Relaxed structures: P212121 GeF2(100) on Pca21 ZrO2(100)

2 cells of GeF2(100) on 3 of ZrO2(100), with [010] along [010]; the film is strained by −0.5% and −4.1% in the plane and +2.8% along its normal. The learned potential PET-MAD placed the film on the substrate, for up to three pairs of terminations. DFT then relaxed up to 6 Å on each side of the interface, with the rest of the substrate held and the rest of the film rigid, and the same atoms of each slab alone.

The strained slab of P212121 GeF2(100) alone (72 F and 36 Ge atoms), relaxed in r2SCAN+rVV10:
108
Lattice="5.0641 0 0 0 15.2562 0 0 0 34.56" pbc="T T F"
Ge 3.55 6.455 6.875
Ge 3.557 14.091 6.872
F 5.063 7.423 7.331
F 0.009 15.058 7.329
F 1.589 2.026 7.854
F 1.583 9.656 7.854
F 4.046 5.111 7.997
F 4.054 12.749 7.998
F 2.576 7.24 8.345
F 2.579 14.873 8.341
Ge 1.103 0.786 9.012
Ge 1.099 8.413 9.009
Ge 0.977 4.535 9.145
Ge 0.989 12.171 9.14
F 4.957 3.186 9.853
F 4.97 10.826 9.857
F 2.943 1.463 10.271
F 2.943 9.087 10.274
F 0.37 5.691 10.459
F 0.375 13.323 10.454
F 2.392 3.981 10.664
F 2.397 11.608 10.662
Ge 3.529 2.725 11.472
Ge 3.534 10.351 11.473
Ge 3.598 14.194 11.549
Ge 3.6 6.57 11.551
F 4.798 0.19 12.227
F 4.799 7.823 12.227
F 1.554 2.151 12.597
F 1.553 9.776 12.594
F 4.118 5.382 12.89
F 4.117 13.008 12.891
F 2.258 7.295 13.12
F 2.258 14.923 13.12
Ge 1.017 4.748 13.848
Ge 1.017 12.376 13.848
Ge 1.099 0.925 13.899
Ge 1.099 8.553 13.899
F 4.929 3.495 14.643
F 4.929 11.123 14.643
F 3.061 1.629 14.781
F 3.061 9.257 14.781
F 0.51 5.884 15.228
F 0.51 13.512 15.228
F 2.383 4.04 15.395
F 2.383 11.668 15.395
Ge 3.617 6.598 16.099
Ge 3.617 14.226 16.099
Ge 3.545 2.78 16.162
Ge 3.545 10.408 16.162
F 4.769 0.23 16.876
F 4.769 7.858 16.876
F 1.595 2.076 17.062
F 1.595 9.704 17.062
F 4.114 5.438 17.468
F 4.114 13.066 17.468
F 2.258 7.295 17.652
F 2.258 14.923 17.652
Ge 1.099 0.925 18.431
Ge 1.017 4.748 18.38
Ge 1.099 8.553 18.431
Ge 1.017 12.376 18.38
F 4.929 3.495 19.175
F 4.929 11.123 19.175
F 3.061 1.629 19.313
F 3.061 9.257 19.313
F 0.51 5.884 19.761
F 0.51 13.512 19.761
F 2.383 4.04 19.927
F 2.383 11.668 19.927
Ge 3.617 6.598 20.631
Ge 3.617 14.226 20.631
Ge 3.545 2.78 20.694
Ge 3.545 10.408 20.694
F 4.769 0.23 21.409
F 4.769 7.858 21.409
F 1.595 2.076 21.594
F 1.595 9.704 21.594
F 4.08 5.381 21.942
F 4.08 13.009 21.942
F 2.221 7.284 22.327
F 2.221 14.912 22.327
Ge 1.058 0.948 22.981
Ge 1.058 8.576 22.981
Ge 0.965 4.792 23.079
Ge 0.965 12.42 23.079
F 4.817 3.572 23.882
F 4.817 11.2 23.882
F 2.939 1.727 24.067
F 2.939 9.355 24.067
F 0.408 6.065 24.255
F 0.408 13.693 24.255
F 2.325 4.186 24.753
F 2.325 11.814 24.753
Ge 3.536 2.904 25.383
Ge 3.536 10.532 25.383
Ge 3.492 6.597 25.589
Ge 3.492 14.225 25.589
F 4.898 0.209 26.292
F 4.898 7.837 26.292
F 1.544 2.148 26.637
F 1.544 9.776 26.637
F 4.108 5.356 26.688
F 4.108 12.984 26.688
F 2.34 7.345 27.251
F 2.34 14.973 27.251
Ge 0.931 0.855 27.746
Ge 0.931 8.483 27.746
